Relaxed structures from a DFT study of an O vacancy near the interface of amorphous HfO2 on monolayer WSe2

They can include metastable forms and reference structures, such as a clean host or a free molecule. Learned potentials proposed many of the starting structures, and made any amorphous part.

A periodic cell (H8Hf50O103Se32W16), relaxed in r2SCAN+rVV10:
209
Lattice="13.1978 0 0 0 11.4296 0 0 0 20.1295" pbc="T T T"
Se 6.99 3.539 1.539
Se 8.669 6.433 1.533
Se 2.035 0.682 1.638
Se 5.33 0.712 1.614
Se 8.677 0.691 1.554
Se 11.974 0.693 1.597
Se 0.407 3.543 1.593
Se 3.667 3.515 1.62
Se 10.338 3.539 1.55
Se 2.041 6.416 1.613
Se 5.301 6.408 1.563
Se 11.976 6.406 1.579
Se 0.408 9.27 1.606
Se 3.659 9.31 1.631
Se 7.019 9.294 1.573
Se 10.334 9.282 1.573
W 8.67 2.606 3.203
W 7.007 5.462 3.18
W 10.311 5.452 3.208
W 5.344 8.338 3.215
W 8.671 8.331 3.218
W 7.025 11.194 3.237
W 10.313 11.178 3.249
W 2.029 2.585 3.294
W 5.356 2.621 3.261
W 11.95 2.599 3.26
W 0.391 5.449 3.261
W 3.676 5.44 3.252
W 2.047 8.319 3.286
W 11.954 8.308 3.256
W 0.396 11.162 3.298
W 3.696 11.183 3.306
Se 5.36 6.415 4.838
Se 5.396 0.725 4.942
Se 8.666 0.721 4.902
Se 11.936 0.702 4.942
Se 3.686 3.549 4.931
Se 0.376 3.56 4.944
Se 7.046 3.583 4.86
Se 10.286 3.567 4.893
Se 2.03 6.4 4.922
Se 8.649 6.407 4.851
Se 11.928 6.399 4.919
Se 3.723 9.256 4.942
Se 7.011 9.272 4.884
Se 10.299 9.268 4.917
Se 2.041 0.685 4.976
Se 0.389 9.248 4.953
H 2.862 5.615 7.143
H 5.849 6.647 7.062
O 5.469 3.428 7.288
H 8.492 7.046 7.343
H 0.375 0.324 7.521
O 3.543 6.01 7.703
O 0.124 10.826 7.673
O 0.943 2.071 7.776
O 10.948 2.544 7.828
O 6.152 6.295 7.912
O 8.4 7.734 8.018
Hf 5.975 1.714 8.11
O 2.905 9.342 8.098
O 4.039 0.952 8.262
O 7.983 1.338 8.459
O 13.092 5.009 8.534
O 1.037 7.671 8.507
Hf 12.68 3.117 8.643
Hf 5.021 4.693 8.756
O 11.926 8.656 8.919
O 10.673 6.392 9.035
O 6.034 11.134 8.973
Hf 2.411 1.868 9.074
Hf 2.999 7.518 9.055
Hf 0.654 9.648 9.102
O 3.23 3.737 9.23
Hf 10.01 8.259 9.338
O 5.04 8.506 9.33
Hf 4.082 10.445 9.268
Hf 9.922 2.025 9.367
Hf 12.734 6.693 9.544
Hf 6.836 7.475 9.501
O 8.769 3.755 9.629
O 5.825 2.879 9.732
O 9.888 11.225 9.739
O 2.083 11.336 9.679
O 8.122 9.195 9.89
Hf 7.814 11.225 9.906
O 11.834 1.36 10.164
O 6.481 5.472 10.205
O 4.053 6.041 10.222
O 0.882 2.953 10.253
O 11.291 3.646 10.37
O 2.315 9.003 10.52
Hf 9.92 5.192 10.62
O 1.606 6.273 10.584
O 8.8 7.028 10.769
O 13.12 10.623 10.905
Hf 2.329 4.447 10.981
O 8.363 1.453 11.091
O 3.075 1.792 11.13
Hf 7.302 3.33 11.055
O 13.131 8.063 11.167
O 10.49 8.962 11.252
Hf 11.221 11.134 11.315
O 11.588 6.096 11.39
O 4.238 10.712 11.364
O 6.384 7.832 11.601
O 7.033 10.482 11.702
Hf 12.649 2.719 11.802
Hf 1.775 11.181 11.753
Hf 5.21 6.063 11.916
Hf 1.742 7.806 12.083
Hf 8.428 8.771 12.098
O 8.867 4.35 12.151
O 6.289 1.918 12.325
O 0.879 4.307 12.404
O 3.745 4.647 12.376
O 3.816 7.782 12.44
Hf 4.408 1.254 12.467
O 6.339 4.463 12.54
O 11.208 1.336 12.584
Hf 11.718 7.685 12.641
Hf 5.248 9.341 12.62
O 0.746 1.295 12.685
O 9.333 10.649 12.844
Hf 7.644 0.515 13.144
O 1.443 9.601 13.055
O 2.959 0.181 13.41
O 11.846 3.732 13.394
O 11.932 9.606 13.548
O 0.46 7.222 13.615
O 9.738 8.111 13.633
O 5.594 11.278 13.622
O 7.106 8.909 13.745
O 8.559 2.233 13.794
O 3.691 2.489 13.972
Hf 7.854 4.222 13.967
O 11.477 6.226 14.147
O 5.193 6.298 14.111
Hf 10.547 2.417 14.207
Hf 0.098 5.1 14.2
O 7.976 6.223 14.185
Hf 4.262 4.364 14.447
Hf 1.888 1.571 14.483
O 2.612 5.601 14.599
O 4.715 8.99 14.642
Hf 10.257 9.975 14.746
O 0.735 3.199 14.895
Hf 0.425 9.471 14.851
O 10.508 0.583 15.064
O 6.221 3.842 15.07
O 9.591 4.188 15.142
O 7.711 11.355 15.112
Hf 9.797 6.561 15.167
Hf 6.651 7.532 15.17
Hf 3.449 7.27 15.33
O 1.217 11.246 15.401
Hf 5.586 10.708 15.563
O 1.888 8.485 15.82
O 12.002 10.11 16.012
O 11.49 2.587 16.082
O 13.097 5.206 16.252
O 2.285 2.021 16.489
O 4.158 3.91 16.493
O 8.09 7.022 16.505
O 5.176 7.125 16.466
O 6.623 9.35 16.617
O 6.029 1.042 16.662
O 3.961 11.005 16.812
O 8.088 2.757 16.913
Hf 0.199 3.197 16.933
O 9.691 10.526 16.856
Hf 11.428 0.523 16.973
Hf 8.262 0.67 16.988
O 10.23 5.717 17.006
Hf 6.152 3.343 17.063
O 2.933 6.556 17.133
Hf 10.02 3.63 17.236
O 12.7 7.895 17.194
Hf 1.929 0.08 17.405
O 0.076 1.14 17.547
Hf 10.893 8.884 17.663
O 9.966 1.539 17.891
Hf 1.615 7.902 17.933
O 6.329 5.03 17.992
Hf 12.277 6.012 18.037
Hf 3.185 3.078 18.089
O 11.827 3.98 18.211
Hf 4.847 6.412 18.285
O 1.389 9.877 18.324
Hf 5.028 0.453 18.43
O 1.387 3.725 18.397
Hf 8.704 6.666 18.363
O 8.914 8.701 18.595
Hf 6.975 9.344 18.602
O 11.68 10.558 18.63
O 7.309 11.412 18.576
O 5.175 2.513 18.657
O 3.066 1.072 18.792
O 8.987 4.599 18.889
O 10.759 7.165 18.851
O 6.64 7.384 18.94
H 12.614 10.461 18.89
O 0.716 6.526 19.021
O 3.557 7.984 19.017
O 3.635 4.93 19.136
H 2.728 5.276 19.24
O 5.19 10.069 19.219
H 3.982 8.84 19.255
H 8.3 4.137 19.386

A periodic cell (H8Hf50O103Se32W16, charge +2), relaxed in HSE06+D3(BJ):
209
Lattice="13.1978 0 0 0 11.4296 0 0 0 20.1295" pbc="T T T"
Se 8.62 0.624 1.571
Se 11.93 0.618 1.603
Se 3.626 3.45 1.649
Se 0.363 3.463 1.601
Se 6.941 3.474 1.585
Se 10.296 3.463 1.581
Se 1.99 6.343 1.612
Se 5.264 6.335 1.613
Se 8.604 6.333 1.576
Se 11.907 6.338 1.571
Se 0.367 9.205 1.61
Se 6.98 9.203 1.613
Se 10.283 9.204 1.591
Se 1.993 0.615 1.652
Se 5.282 0.667 1.654
Se 3.635 9.241 1.663
W 8.625 2.529 3.215
W 0.333 5.379 3.239
W 6.959 5.384 3.221
W 10.263 5.378 3.218
W 8.626 8.243 3.23
W 11.915 8.234 3.245
W 5.308 8.26 3.242
W 6.979 11.119 3.243
W 10.266 11.109 3.241
W 1.985 2.516 3.295
W 11.91 2.52 3.257
W 5.308 2.561 3.285
W 3.627 5.373 3.263
W 1.998 8.247 3.274
W 0.351 11.09 3.29
W 3.648 11.12 3.312
Se 8.624 0.64 4.891
Se 11.89 0.624 4.922
Se 5.35 0.652 4.934
Se 0.328 3.498 4.918
Se 3.63 3.483 4.933
Se 7.011 3.498 4.873
Se 10.25 3.487 4.886
Se 1.966 6.329 4.896
Se 5.306 6.342 4.855
Se 8.613 6.33 4.865
Se 11.888 6.33 4.896
Se 0.345 9.177 4.93
Se 3.666 9.185 4.928
Se 6.975 9.2 4.886
Se 10.264 9.197 4.892
Se 1.989 0.618 4.96
H 2.888 5.679 7.123
H 5.914 6.622 7.054
O 5.468 3.457 7.276
H 8.516 7.051 7.379
H 0.379 0.381 7.491
O 0.985 2.129 7.725
O 3.58 6.076 7.661
O 0.157 10.883 7.66
O 11.014 2.482 7.827
O 6.2 6.293 7.915
Hf 6.009 1.748 8.085
O 8.428 7.729 8.057
O 2.862 9.419 8.127
O 4.066 0.992 8.249
O 8.025 1.347 8.448
O 13.103 5.085 8.431
O 1.067 7.69 8.515
Hf 12.721 3.216 8.561
Hf 5.023 4.721 8.738
O 11.953 8.661 8.94
Hf 2.425 1.909 9.033
Hf 3.05 7.565 9.013
Hf 0.691 9.675 9.048
O 6.065 11.188 8.951
O 10.711 6.416 9.089
O 3.195 3.832 9.161
O 5.075 8.601 9.242
Hf 4.117 10.508 9.239
Hf 9.939 2.023 9.341
Hf 10.029 8.271 9.37
Hf 12.783 6.716 9.54
Hf 6.822 7.498 9.499
O 8.803 3.741 9.64
O 5.844 2.906 9.699
O 9.896 11.153 9.746
O 2.136 11.408 9.748
O 8.127 9.185 9.923
Hf 7.842 11.233 9.884
O 0.828 2.897 10.185
O 6.527 5.436 10.241
O 4.219 6.243 10.151
O 11.708 1.314 10.338
O 11.338 3.64 10.284
Hf 9.966 5.188 10.615
O 1.692 6.189 10.566
O 2.308 9.007 10.554
O 8.836 7.038 10.816
O 13.11 10.568 10.866
Hf 7.298 3.38 11.032
Hf 2.348 4.298 11.006
O 8.353 1.453 11.08
O 3.167 2.125 11.093
O 13.148 7.991 11.19
O 10.505 8.921 11.322
O 4.279 10.767 11.326
Hf 11.218 11.058 11.343
O 11.6 6.03 11.471
O 6.398 7.878 11.582
O 7.077 10.503 11.712
Hf 12.629 2.59 11.768
Hf 1.749 10.987 11.771
Hf 5.25 6.106 11.901
Hf 1.785 7.689 12.048
O 8.83 4.411 12.125
Hf 8.452 8.765 12.11
O 6.271 1.943 12.29
O 3.775 4.736 12.328
Hf 4.382 1.284 12.386
O 0.859 4.152 12.356
O 3.851 7.815 12.536
O 0.775 1.226 12.595
O 6.311 4.456 12.615
Hf 5.292 9.4 12.628
Hf 11.758 7.628 12.686
O 11.314 1.136 12.838
O 9.379 10.711 12.841
Hf 7.586 0.586 13.087
O 1.491 9.454 13.096
O 11.697 3.7 13.242
O 2.938 0.207 13.313
O 0.49 6.952 13.463
O 12.088 9.517 13.519
O 5.546 11.302 13.62
O 8.595 2.302 13.724
O 7.172 8.953 13.709
O 3.722 2.51 13.938
Hf 7.897 4.269 13.943
O 9.808 8.226 13.854
Hf 13.157 4.996 14
O 5.334 6.345 14.069
Hf 10.528 2.391 14.232
O 8.043 6.266 14.229
O 11.423 6.228 14.278
Hf 1.886 1.618 14.384
Hf 4.419 4.364 14.379
O 2.849 5.565 14.612
Hf 10.417 10.143 14.556
O 4.894 9.021 14.666
O 0.612 3.133 14.786
Hf 0.524 9.465 14.948
O 7.501 0.128 15.082
O 6.344 3.743 15.11
Hf 6.673 7.615 15.143
O 9.626 4.277 15.217
Hf 3.562 7.306 15.214
Hf 9.74 6.514 15.336
O 10.105 0.687 15.351
O 1.297 11.36 15.396
Hf 5.617 10.77 15.622
O 2.326 8.799 15.748
O 12.075 10.482 15.782
O 0.076 5.247 16.017
O 11.536 2.566 16.07
O 0.089 7.937 16.281
O 9.414 10.028 16.325
O 2.289 2.165 16.422
O 5.204 7.064 16.406
O 4.331 3.96 16.51
O 8.034 7.117 16.558
O 6.568 9.365 16.683
O 10.778 7.834 16.761
Hf 8.45 0.546 16.872
O 8.188 2.649 16.886
Hf 0.261 3.352 16.866
O 4.008 11.23 16.861
Hf 11.627 0.612 16.981
Hf 6.279 3.29 17.09
O 2.902 6.615 17.067
O 6.356 0.776 17.181
Hf 1.924 0.225 17.339
Hf 10.085 3.586 17.322
O 9.939 5.666 17.29
Hf 12.226 6.374 17.303
O 0.142 1.312 17.623
Hf 1.614 8.068 17.689
O 10.084 1.425 17.935
O 11.912 4.269 17.938
O 6.475 5.059 17.935
Hf 3.201 3.178 18.012
Hf 10.057 9.232 17.991
Hf 4.663 6.444 18.192
O 1.267 10.002 18.151
O 1.456 3.929 18.299
Hf 8.126 6.213 18.357
O 11.623 10.45 18.503
O 8.465 10.604 18.482
Hf 4.874 0.548 18.582
O 5.179 2.558 18.633
H 12.555 10.17 18.614
O 0.198 7.03 18.672
Hf 6.964 9.242 18.66
O 2.969 1.218 18.807
O 6.371 7.341 18.943
O 3.52 8.04 18.914
O 8.928 4.325 19.007
O 8.823 8.037 18.995
O 3.716 4.913 19.187
O 5.495 10.298 19.35
H 2.844 5.193 19.499
H 8.467 3.758 19.633
H 3.809 8.699 19.555

A periodic cell (H8Hf50O103Se32W16, charge +1, net moment 1 μB), relaxed in HSE06+D3(BJ):
209
Lattice="13.1978 0 0 0 11.4296 0 0 0 20.1295" pbc="T T T"
Se 8.701 0.662 1.55
Se 7.017 3.513 1.544
Se 8.686 6.398 1.538
Se 2.056 0.651 1.627
Se 5.352 0.685 1.605
Se 11.995 0.662 1.592
Se 0.428 3.514 1.592
Se 3.69 3.491 1.612
Se 10.362 3.51 1.557
Se 2.061 6.384 1.616
Se 5.327 6.375 1.569
Se 12.002 6.367 1.589
Se 0.43 9.237 1.602
Se 10.354 9.247 1.573
Se 3.684 9.275 1.618
Se 7.044 9.261 1.565
W 5.377 2.592 3.238
W 8.691 2.572 3.19
W 11.975 2.566 3.243
W 3.702 5.41 3.236
W 7.03 5.431 3.175
W 10.331 5.421 3.2
W 5.367 8.308 3.196
W 8.69 8.297 3.201
W 11.978 8.274 3.238
W 10.333 11.146 3.23
W 7.047 11.164 3.213
W 2.054 2.554 3.269
W 0.415 5.414 3.252
W 2.072 8.291 3.265
W 0.418 11.131 3.274
W 3.718 11.151 3.277
Se 7.065 3.545 4.835
Se 5.383 6.391 4.813
Se 8.672 6.379 4.83
Se 7.032 9.245 4.848
Se 2.064 0.655 4.934
Se 5.415 0.694 4.898
Se 8.686 0.686 4.869
Se 11.959 0.668 4.906
Se 0.403 3.522 4.913
Se 3.708 3.516 4.894
Se 10.31 3.532 4.866
Se 2.056 6.371 4.889
Se 11.951 6.368 4.893
Se 0.412 9.22 4.917
Se 3.746 9.229 4.904
Se 10.321 9.236 4.882
H 2.927 5.745 7.01
H 5.859 6.641 7.038
O 5.45 3.437 7.282
H 8.495 7.067 7.341
H 0.345 0.352 7.501
O 3.519 6.034 7.713
O 0.11 10.855 7.655
O 0.937 2.113 7.79
O 10.974 2.543 7.857
O 6.141 6.308 7.899
O 8.398 7.739 8.025
Hf 5.97 1.723 8.091
O 2.898 9.358 8.095
O 4.037 0.971 8.264
O 7.984 1.344 8.468
O 13.089 5.069 8.525
O 1.011 7.714 8.523
Hf 12.69 3.189 8.641
Hf 4.99 4.708 8.732
O 11.9 8.68 8.948
Hf 2.976 7.548 9.044
O 6.033 11.149 8.957
Hf 2.403 1.885 9.072
O 10.662 6.41 9.058
Hf 0.635 9.689 9.087
Hf 4.079 10.464 9.25
O 3.22 3.745 9.262
O 5.023 8.521 9.324
Hf 9.927 2.028 9.371
Hf 9.989 8.267 9.356
Hf 6.813 7.489 9.486
O 8.776 3.755 9.631
Hf 12.72 6.733 9.561
O 5.817 2.887 9.71
O 2.075 11.347 9.663
O 9.882 11.222 9.778
O 8.106 9.196 9.894
Hf 7.815 11.232 9.892
O 6.438 5.49 10.186
O 4.008 6.059 10.216
O 11.767 1.376 10.274
O 0.863 2.973 10.259
O 11.312 3.683 10.367
O 2.293 9.026 10.526
Hf 9.918 5.203 10.623
O 1.566 6.301 10.606
O 8.778 7.035 10.787
O 13.109 10.652 10.895
Hf 7.288 3.333 11.019
Hf 2.3 4.479 10.982
O 8.341 1.454 11.101
O 3.054 1.76 11.131
O 13.089 8.084 11.198
O 10.451 8.958 11.295
O 4.252 10.725 11.349
O 11.547 6.13 11.423
Hf 11.214 11.134 11.371
O 6.351 7.843 11.587
O 7.062 10.489 11.705
Hf 1.768 11.204 11.735
Hf 12.633 2.726 11.821
Hf 5.182 6.069 11.889
O 8.852 4.328 12.134
Hf 1.705 7.842 12.08
Hf 8.417 8.774 12.102
O 6.282 1.944 12.336
O 0.856 4.316 12.411
O 3.735 4.649 12.367
Hf 4.399 1.26 12.464
O 6.329 4.473 12.511
O 3.779 7.802 12.478
Hf 5.236 9.355 12.599
O 0.752 1.313 12.68
O 11.251 1.31 12.703
Hf 11.692 7.708 12.67
O 9.346 10.682 12.88
Hf 7.631 0.541 13.121
O 1.406 9.636 13.054
O 2.953 0.193 13.399
O 11.808 3.756 13.397
O 11.895 9.653 13.546
O 0.435 7.244 13.626
O 5.593 11.288 13.609
O 7.091 8.919 13.71
O 8.566 2.247 13.825
O 9.711 8.155 13.757
Hf 7.816 4.202 13.917
O 3.684 2.499 13.974
O 7.97 6.196 14.136
O 5.194 6.295 14.063
Hf 10.543 2.43 14.24
Hf 0.066 5.106 14.197
O 11.456 6.257 14.176
Hf 4.255 4.374 14.436
Hf 1.877 1.584 14.462
O 2.632 5.604 14.597
O 4.74 9.004 14.628
Hf 0.41 9.505 14.842
Hf 10.213 10.046 14.754
O 0.707 3.192 14.88
O 6.212 3.829 15.061
O 9.586 4.267 15.144
Hf 6.63 7.535 15.096
O 7.703 11.339 15.088
O 10.354 0.623 15.194
Hf 9.748 6.419 15.179
Hf 3.452 7.303 15.254
O 1.205 11.278 15.409
Hf 5.603 10.721 15.556
O 1.912 8.537 15.765
O 11.944 10.124 15.984
O 11.478 2.587 16.104
O 13.08 5.186 16.233
O 8.064 7.042 16.414
O 5.166 7.1 16.391
O 2.28 2.064 16.484
O 4.217 3.981 16.531
O 6.625 9.354 16.603
O 6.077 1.078 16.655
O 3.994 11.057 16.808
Hf 8.295 0.692 16.927
O 8.129 2.779 16.886
Hf 0.206 3.209 16.921
O 9.639 10.411 16.895
Hf 11.432 0.486 17.037
Hf 6.201 3.378 17.057
O 10.135 5.788 17.112
O 2.926 6.615 17.078
O 12.706 7.886 17.077
Hf 10.064 3.65 17.298
Hf 1.952 0.129 17.398
O 0.066 1.146 17.554
Hf 10.883 8.791 17.785
O 9.975 1.522 17.916
O 6.505 5.158 17.92
Hf 1.612 7.972 17.86
Hf 3.203 3.11 18.084
Hf 12.348 6.049 18.083
O 11.844 4.008 18.218
Hf 4.734 6.476 18.215
Hf 8.227 6.441 18.297
O 1.364 9.928 18.283
Hf 5.073 0.484 18.427
O 1.404 3.75 18.374
O 7.366 11.417 18.535
O 5.224 2.566 18.631
O 8.866 8.39 18.576
Hf 7.05 9.386 18.569
O 11.695 10.476 18.652
O 3.114 1.112 18.774
O 8.977 4.541 18.938
O 6.468 7.448 18.898
O 3.577 8.062 18.925
H 12.628 10.39 18.91
O 0.81 6.578 18.972
O 11.116 7.285 19.018
O 3.64 4.963 19.126
H 4.052 8.889 19.177
O 5.252 10.091 19.173
H 2.733 5.286 19.275
H 8.445 4.008 19.537

A periodic cell (H8Hf50O103Se32W16), relaxed in HSE06+D3(BJ):
209
Lattice="13.1978 0 0 0 11.4296 0 0 0 20.1295" pbc="T T T"
Se 6.994 3.522 1.542
Se 8.664 6.409 1.539
Se 2.037 0.66 1.622
Se 5.333 0.692 1.607
Se 8.677 0.67 1.55
Se 11.973 0.671 1.589
Se 0.406 3.522 1.584
Se 3.671 3.5 1.608
Se 10.341 3.519 1.553
Se 2.039 6.395 1.602
Se 5.307 6.388 1.567
Se 11.974 6.385 1.57
Se 0.408 9.247 1.596
Se 3.665 9.286 1.616
Se 7.023 9.272 1.568
Se 10.329 9.257 1.569
W 5.355 2.602 3.237
W 8.67 2.583 3.188
W 11.954 2.576 3.239
W 0.39 5.428 3.238
W 3.678 5.421 3.231
W 7.007 5.44 3.174
W 10.312 5.432 3.194
W 5.346 8.319 3.198
W 8.668 8.308 3.204
W 11.955 8.284 3.232
W 7.026 11.172 3.217
W 10.313 11.156 3.228
W 2.034 2.565 3.264
W 2.05 8.299 3.259
W 0.398 11.141 3.27
W 3.695 11.161 3.278
Se 7.044 3.555 4.834
Se 5.358 6.398 4.812
Se 8.652 6.385 4.828
Se 2.041 0.667 4.932
Se 5.391 0.704 4.899
Se 8.667 0.697 4.869
Se 11.94 0.678 4.904
Se 0.383 3.538 4.904
Se 3.685 3.529 4.892
Se 10.29 3.543 4.862
Se 2.031 6.379 4.883
Se 11.932 6.378 4.885
Se 0.391 9.229 4.912
Se 3.72 9.238 4.905
Se 10.303 9.246 4.88
Se 7.01 9.254 4.853
H 2.837 5.741 7.142
H 5.827 6.658 7.059
O 5.44 3.443 7.267
H 8.489 7.042 7.341
H 0.36 0.354 7.538
O 3.532 6.104 7.699
O 0.134 10.856 7.7
O 0.938 2.097 7.775
O 10.972 2.511 7.833
O 6.136 6.312 7.904
O 8.4 7.724 8.015
Hf 5.957 1.74 8.096
O 2.814 9.392 8.199
O 4.019 0.977 8.283
O 7.965 1.352 8.449
O 13.084 5.054 8.491
Hf 12.682 3.18 8.62
O 1.036 7.678 8.565
Hf 4.986 4.714 8.733
O 11.929 8.637 8.941
O 6.024 11.153 8.929
O 10.674 6.393 9.044
Hf 2.387 1.899 9.088
Hf 2.993 7.532 9.118
Hf 0.648 9.657 9.109
O 3.162 3.81 9.155
Hf 10.001 8.251 9.342
O 5.008 8.548 9.326
Hf 4.072 10.492 9.277
Hf 9.91 2.023 9.352
Hf 6.819 7.484 9.494
O 8.766 3.74 9.624
Hf 12.734 6.695 9.574
O 5.815 2.916 9.7
O 9.855 11.203 9.728
O 2.092 11.403 9.81
O 8.108 9.193 9.873
Hf 7.798 11.227 9.876
O 0.824 2.917 10.235
O 6.491 5.473 10.204
O 4.107 6.089 10.199
O 11.726 1.333 10.283
O 11.297 3.644 10.329
Hf 9.919 5.184 10.602
O 1.647 6.229 10.618
O 2.239 9.032 10.632
O 8.796 7.037 10.751
O 13.035 10.569 10.925
Hf 7.285 3.336 11.044
Hf 2.342 4.338 11.023
O 8.353 1.448 11.081
O 3.163 2.131 11.119
O 13.118 8.005 11.22
O 10.482 8.955 11.268
O 4.275 10.766 11.34
O 11.555 6.078 11.412
Hf 11.141 11.107 11.354
O 6.378 7.851 11.578
O 7.047 10.497 11.681
Hf 12.616 2.625 11.809
Hf 1.669 10.969 11.838
Hf 5.228 6.071 11.903
O 8.833 4.365 12.117
Hf 1.722 7.719 12.14
Hf 8.436 8.776 12.088
O 6.257 1.904 12.28
Hf 4.36 1.278 12.415
O 0.854 4.209 12.395
O 3.759 4.691 12.377
O 3.816 7.801 12.467
O 6.321 4.441 12.559
Hf 5.262 9.372 12.598
O 0.738 1.224 12.655
O 11.245 1.23 12.739
Hf 11.703 7.659 12.677
O 9.342 10.663 12.852
Hf 7.619 0.534 13.111
O 1.362 9.465 13.177
O 2.921 0.16 13.345
O 11.741 3.695 13.328
O 0.436 7.035 13.592
O 5.573 11.296 13.604
O 9.722 8.142 13.653
O 7.125 8.957 13.692
O 11.933 9.506 13.698
O 8.551 2.264 13.768
Hf 7.891 4.269 13.95
O 3.672 2.469 13.976
Hf 13.17 5.013 14.12
O 5.258 6.32 14.061
O 8.015 6.265 14.119
O 11.4 6.206 14.155
Hf 10.513 2.38 14.262
Hf 4.33 4.337 14.411
Hf 1.852 1.524 14.458
O 2.757 5.571 14.622
O 4.803 8.998 14.625
O 0.647 3.1 14.834
Hf 10.239 9.978 14.789
O 6.285 3.887 15.092
Hf 6.643 7.564 15.081
Hf 0.348 9.359 15.088
O 7.657 11.389 15.087
O 9.608 4.227 15.177
Hf 9.769 6.603 15.213
O 10.248 0.619 15.275
Hf 3.531 7.273 15.267
O 1.188 11.227 15.449
Hf 5.609 10.749 15.549
O 2.094 8.582 15.778
O 11.489 2.574 16.112
O 13.124 5.161 16.136
O 11.894 10.201 16.072
O 7.995 6.967 16.437
O 5.224 7.1 16.416
O 2.267 2.065 16.468
O 4.249 3.93 16.509
O 6.654 9.379 16.589
O 6.069 1.125 16.657
O 12.968 7.967 16.792
O 4.008 11.08 16.811
Hf 8.294 0.746 16.921
O 8.134 2.823 16.9
Hf 0.225 3.203 16.898
O 9.562 10.503 17.031
Hf 11.398 0.543 17.106
Hf 6.21 3.382 17.078
O 10.149 5.84 17.122
O 2.991 6.588 17.098
Hf 10.085 3.704 17.268
Hf 1.94 0.143 17.406
O 0.066 1.172 17.592
Hf 10.772 8.877 17.71
Hf 1.713 8 17.838
Hf 12.404 6.128 17.891
O 9.964 1.615 17.969
O 6.487 5.147 18.007
Hf 3.217 3.109 18.065
O 11.893 4.102 18.154
Hf 4.766 6.482 18.24
O 1.427 3.769 18.345
Hf 8.201 6.428 18.305
O 1.393 9.941 18.299
Hf 5.084 0.496 18.424
O 7.335 0.034 18.537
Hf 7.088 9.42 18.536
O 8.885 8.37 18.59
O 5.23 2.571 18.66
O 11.663 10.524 18.677
O 3.118 1.129 18.776
O 9.003 4.559 18.941
O 0.819 6.612 18.878
O 11.302 7.424 18.879
O 6.489 7.486 18.916
O 3.633 8.081 18.949
H 12.59 10.393 18.928
O 3.655 4.955 19.129
H 2.74 5.275 19.224
H 4.133 8.91 19.165
O 5.28 10.09 19.165
H 8.467 3.99 19.501
